Relaxed structures: Fm-3m ZrO2(111) on Fm-3m HfO2(111)

1 cell of ZrO2(111) on 1 of HfO2(111), with [01-1] along [10-1]; the film is strained by −0.8% and −0.8% in the plane and +1.1% along its normal. The learned potential PET-MAD placed the film on the substrate, for up to three pairs of terminations. DFT then relaxed up to 6 Å on each side of the interface, with the rest of the substrate held and the rest of the film rigid, and the same atoms of each slab alone.

The interface (7 Hf, 28 O and 7 Zr atoms), relaxed in r2SCAN+rVV10:
42
Lattice="3.5624 0 0 -1.7812 3.0851 0 0 0 53.76" pbc="T T F"
O 0.002 2.056 7.033
Hf 1.778 3.079 7.832
O 1.782 1.027 8.565
O 1.781 3.083 9.966
Hf 1.775 1.026 10.708
O 0 2.055 11.436
O 1.781 1.028 12.903
Hf 0 2.057 13.63
O 0 0 14.358
O 0 2.057 15.812
Hf 0 0 16.539
O 1.781 1.028 17.266
O 0 0 18.721
Hf 1.781 1.028 19.448
O 0 2.057 20.175
O 1.782 1.029 21.634
Hf 0 2.057 22.362
O 0 0.001 23.093
O 0 2.058 24.547
Hf 3.561 0.001 25.277
O 1.781 1.03 26.007
O 0 0.002 27.466
Zr 1.781 1.031 28.214
O 0 2.059 28.961
O 1.781 1.031 30.428
Zr -0.001 2.058 31.174
O 0 0.003 31.921
O -0.001 2.06 33.386
Zr -0.001 0.003 34.134
O 1.78 1.032 34.881
O -0.001 0.003 36.351
Zr 1.78 1.032 37.098
O -0.001 2.06 37.846
O 1.78 1.032 39.315
Zr -0.001 2.06 40.063
O -0.001 0.003 40.81
O 0 2.059 42.278
Zr 1.779 3.083 43.021
O 1.782 1.031 43.778
O 0.001 0.003 45.191
Zr 1.786 1.026 45.943
O 0 2.062 46.755

The strained slab of Fm-3m ZrO2(111) alone (14 O and 7 Zr atoms), relaxed in r2SCAN+rVV10:
21
Lattice="3.5624 0 0 -1.7812 3.0851 0 0 0 33.6" pbc="T T F"
O -0.001 0.005 7.146
Zr 1.779 1.032 7.949
O -0.001 2.061 8.698
O 1.779 1.034 10.111
Zr -0.002 2.062 10.865
O -0.002 0.005 11.612
O -0.003 2.064 13.087
Zr -0.003 0.007 13.835
O 1.779 1.035 14.582
O -0.003 0.007 16.052
Zr 1.779 1.035 16.799
O -0.003 2.064 17.547
O 1.779 1.035 19.016
Zr -0.003 2.064 19.764
O -0.003 0.007 20.511
O -0.001 2.063 21.979
Zr 3.559 0.002 22.722
O 1.78 1.035 23.478
O 0 0.006 24.891
Zr 1.785 1.029 25.644
O -0.001 2.065 26.456
